Relaxed surfaces of Mg3O3HfN6Ti5 (I4mm)

Miller indices refer to the conventional cell with roughly a = 3.0 Å, c = 38.4 Å. A slab's termination, or an adsorbate's site, needn't be the most stable one. Unless it was free, the lattice is the bulk crystal's, which may come from another functional.

A (110) slab with Mg6O6 beyond the crystal's formula (5 Hf, 21 Mg, 30 N, 21 O and 25 Ti atoms), relaxed in r2SCAN:
102
Lattice="4.2724 0 0 -2.1362 19.2885 0 0 0 27.8171" pbc="T T F"
O 0 1.911 7.41
Mg 2.136 1.872 7.462
O 2.136 17.251 7.513
Mg 0 17.273 7.573
O 0 19.225 7.584
Mg 2.136 19.221 7.584
Mg 0 2.199 9.423
O 2.136 2.194 9.518
N 0 4.431 9.476
N 2.136 6.66 9.483
Hf 2.136 4.575 9.58
N 0 8.735 9.635
N 2.136 10.777 9.646
N 0 12.859 9.608
Mg 2.136 17.039 9.555
O 0 17.095 9.624
Mg 0 19.256 9.65
O 0 0.012 9.68
N 2.136 14.921 9.704
Ti 0 6.699 9.758
Ti 2.136 8.712 9.801
Ti 0 10.794 9.814
Ti 2.136 12.856 9.818
Ti 0 14.823 9.858
Mg 2.136 2.095 11.689
O 0 2.153 11.731
N 2.136 4.29 11.679
Hf 0 4.424 11.723
Ti 2.136 6.613 11.714
Mg -2.136 19.286 11.724
O 2.136 0.03 11.751
N 0 6.571 11.795
Ti 0 8.645 11.809
N 2.136 8.71 11.801
N 0 10.765 11.805
Ti 2.136 10.81 11.828
Ti 0 12.885 11.781
N 2.136 12.886 11.819
Ti 2.136 14.931 11.831
N 0 15.049 11.818
Mg 0 17.188 11.776
O 2.136 17.188 11.777
O 0 0.037 13.909
Mg 2.136 0.013 13.909
Mg 0 2.083 13.909
O 2.136 2.124 13.909
N 0 4.268 13.909
Hf 2.136 4.426 13.909
Ti 0 6.615 13.909
N 2.136 6.554 13.909
Ti 2.136 8.621 13.909
N 0 8.704 13.909
Ti 0 10.826 13.909
N 2.136 10.761 13.909
N 0 12.897 13.909
Ti 2.136 12.887 13.909
Ti 0 14.919 13.909
N 2.136 15.059 13.909
O 0 17.237 13.909
Mg 2.136 17.205 13.909
N 0 6.571 16.023
Ti 0 8.645 16.008
N 2.136 8.71 16.016
N 0 10.765 16.013
Ti 2.136 10.81 15.989
Ti 0 12.885 16.036
N 2.136 12.886 15.998
Ti 2.136 14.931 15.986
N 0 15.049 15.999
Mg 0 17.188 16.041
O 2.136 17.188 16.04
O 2.136 0.03 16.066
Mg 2.136 2.095 16.128
O 0 2.153 16.086
N 2.136 4.29 16.138
Hf 0 4.424 16.094
Ti 2.136 6.613 16.103
Mg -2.136 19.286 16.093
Ti 2.136 8.712 18.016
Ti 0 10.794 18.003
Ti 2.136 12.856 17.999
Ti 0 14.823 17.959
O 0 0.012 18.137
Ti 0 6.699 18.059
N 2.136 14.921 18.114
Hf 2.136 4.575 18.237
N 0 8.735 18.182
N 2.136 10.777 18.171
N 0 12.859 18.21
O 0 17.095 18.193
Mg 0 19.256 18.167
O 2.136 2.194 18.299
N 0 4.431 18.341
N 2.136 6.66 18.334
Mg 2.136 17.039 18.262
Mg 0 2.199 18.394
Mg 0 17.273 20.244
O 0 19.225 20.234
Mg 2.136 19.221 20.233
O 2.136 17.251 20.304
O 0 1.911 20.407
Mg 2.136 1.872 20.355

A (110) slab (5 Hf, 15 Mg, 30 N, 15 O and 25 Ti atoms), relaxed in r2SCAN:
90
Lattice="4.2724 0 0 -2.1362 19.2885 0 0 0 23.5448" pbc="T T F"
N 2.136 4.27 7.319
N 0 6.586 7.346
Hf 0 4.454 7.431
O 0 2.079 7.503
Mg 2.136 2.063 7.499
N 2.136 8.718 7.487
N 0 10.786 7.505
N 2.136 12.905 7.466
N 0 15.014 7.538
O 0 19.279 7.55
Ti 2.136 6.678 7.607
Mg 0 17.152 7.59
O 2.136 17.187 7.583
Mg 2.136 19.251 7.577
Ti 0 8.691 7.656
Ti 2.136 10.805 7.668
Ti 0 12.887 7.667
Ti 2.136 14.91 7.699
N 0 4.284 9.537
Mg 0 2.078 9.608
O 2.136 2.125 9.638
Hf 2.136 4.429 9.581
Ti 0 6.602 9.571
Ti 2.136 12.899 9.638
O 0 0.022 9.676
N 2.136 6.563 9.654
Ti 2.136 8.63 9.657
N 0 8.705 9.657
Ti 0 10.819 9.675
N 2.136 10.768 9.659
N 0 12.892 9.675
Ti 0 14.929 9.683
N 2.136 15.052 9.672
O 0 17.201 9.685
Mg 2.136 17.194 9.676
Mg 0 19.279 9.651
Mg 0 0.003 11.772
O 2.136 0.032 11.772
O 0 2.13 11.772
Mg 2.136 2.088 11.772
N 2.136 4.264 11.772
Hf 0 4.435 11.772
N 0 6.557 11.772
Ti 2.136 6.612 11.772
Ti 0 8.623 11.772
N 2.136 8.702 11.772
N 0 10.763 11.772
Ti 2.136 10.824 11.772
Ti 0 12.89 11.772
N 2.136 12.893 11.772
Ti 2.136 14.915 11.772
N 0 15.053 11.772
Mg 0 17.187 11.772
O 2.136 17.218 11.772
O 0 0.022 13.869
Mg 0 2.078 13.937
O 2.136 2.125 13.906
N 2.136 6.563 13.891
Ti 2.136 8.63 13.887
N 0 8.705 13.888
Ti 0 10.819 13.87
N 2.136 10.768 13.885
N 0 12.892 13.869
Ti 2.136 12.899 13.907
Ti 0 14.929 13.862
N 2.136 15.052 13.873
O 0 17.201 13.86
Mg 2.136 17.194 13.869
Mg 0 19.279 13.893
N 0 4.284 14.008
Hf 2.136 4.429 13.964
Ti 0 6.602 13.974
Ti 2.136 14.91 15.846
Ti 2.136 6.678 15.938
Ti 0 8.691 15.888
Ti 2.136 10.805 15.876
Ti 0 12.887 15.877
O 0 2.079 16.042
Mg 2.136 2.063 16.046
N 0 10.786 16.04
N 0 15.014 16.007
Mg 0 17.152 15.955
O 2.136 17.187 15.962
O 0 19.279 15.995
Mg 2.136 19.251 15.968
Hf 0 4.454 16.114
N 2.136 8.718 16.057
N 2.136 12.905 16.078
N 2.136 4.27 16.225
N 0 6.586 16.198

A (110) slab with Mg4O4 beyond the crystal's formula (5 Hf, 19 Mg, 30 N, 19 O and 25 Ti atoms), relaxed in r2SCAN:
98
Lattice="4.2724 0 0 -2.1362 19.2885 0 0 0 27.8171" pbc="T T F"
O 2.136 17.211 7.522
Mg 2.136 19.139 7.548
O 0 19.239 7.509
Mg 0 17.279 7.577
Mg 2.136 0.149 9.525
N 0 4.338 9.466
N 2.136 6.607 9.49
Mg 2.136 16.982 9.545
O 0 0.168 9.572
Hf 2.136 4.476 9.587
N 0 8.707 9.623
N 2.136 10.755 9.641
N 0 12.837 9.608
O 0 17.08 9.604
Mg 0 2.207 9.701
O 2.136 2.224 9.7
Ti 0 6.675 9.748
N 2.136 14.893 9.699
Ti 2.136 8.686 9.796
Ti 0 10.772 9.809
Ti 2.136 12.832 9.818
Ti 0 14.802 9.853
O 2.136 0.021 11.732
N 2.136 4.312 11.691
Hf 0 4.456 11.74
Ti 2.136 6.612 11.715
Mg 0 17.2 11.731
O 2.136 17.204 11.731
Mg 2.136 19.272 11.709
O 0 2.138 11.788
Mg 2.136 2.085 11.766
N 0 6.576 11.794
Ti 0 8.629 11.797
N 2.136 8.702 11.798
N 0 10.753 11.801
Ti 2.136 10.796 11.823
Ti 0 12.877 11.784
N 2.136 12.873 11.82
Ti 2.136 14.914 11.826
N 0 15.045 11.814
O 0 0.016 13.909
Mg 0 2.072 13.909
O 2.136 2.113 13.909
N 0 4.266 13.909
Hf 2.136 4.446 13.909
Ti 0 6.618 13.909
N 2.136 6.561 13.909
Ti 2.136 8.624 13.909
N 0 8.703 13.909
Ti 0 10.82 13.909
N 2.136 10.759 13.909
N 0 12.893 13.909
Ti 2.136 12.882 13.909
Ti 0 14.924 13.909
N 2.136 15.063 13.909
O 0 17.224 13.909
Mg 2.136 17.198 13.909
Mg 0 19.273 13.909
O 0 2.138 16.029
N 0 6.576 16.023
Ti 0 8.629 16.02
N 2.136 8.702 16.019
N 0 10.753 16.016
Ti 2.136 10.796 15.994
Ti 0 12.877 16.033
N 2.136 12.873 15.997
Ti 2.136 14.914 15.991
N 0 15.045 16.003
O 2.136 0.021 16.085
Mg 2.136 2.085 16.051
N 2.136 4.312 16.127
Hf 0 4.456 16.077
Ti 2.136 6.612 16.102
Mg 0 17.2 16.086
O 2.136 17.204 16.086
Mg 2.136 19.272 16.109
Ti 2.136 8.686 18.022
Ti 0 10.772 18.008
Ti 2.136 12.832 17.999
Ti 0 14.802 17.964
Mg 0 2.207 18.117
O 2.136 2.224 18.118
Ti 0 6.675 18.069
N 2.136 14.893 18.118
O 0 0.168 18.245
Hf 2.136 4.476 18.23
N 0 8.707 18.194
N 2.136 10.755 18.176
N 0 12.837 18.209
O 0 17.08 18.213
Mg 2.136 0.149 18.292
N 2.136 6.607 18.327
Mg 2.136 16.982 18.272
N 0 4.338 18.351
Mg 0 17.279 20.24
O 2.136 17.211 20.295
Mg 2.136 19.139 20.269
O 0 19.239 20.308
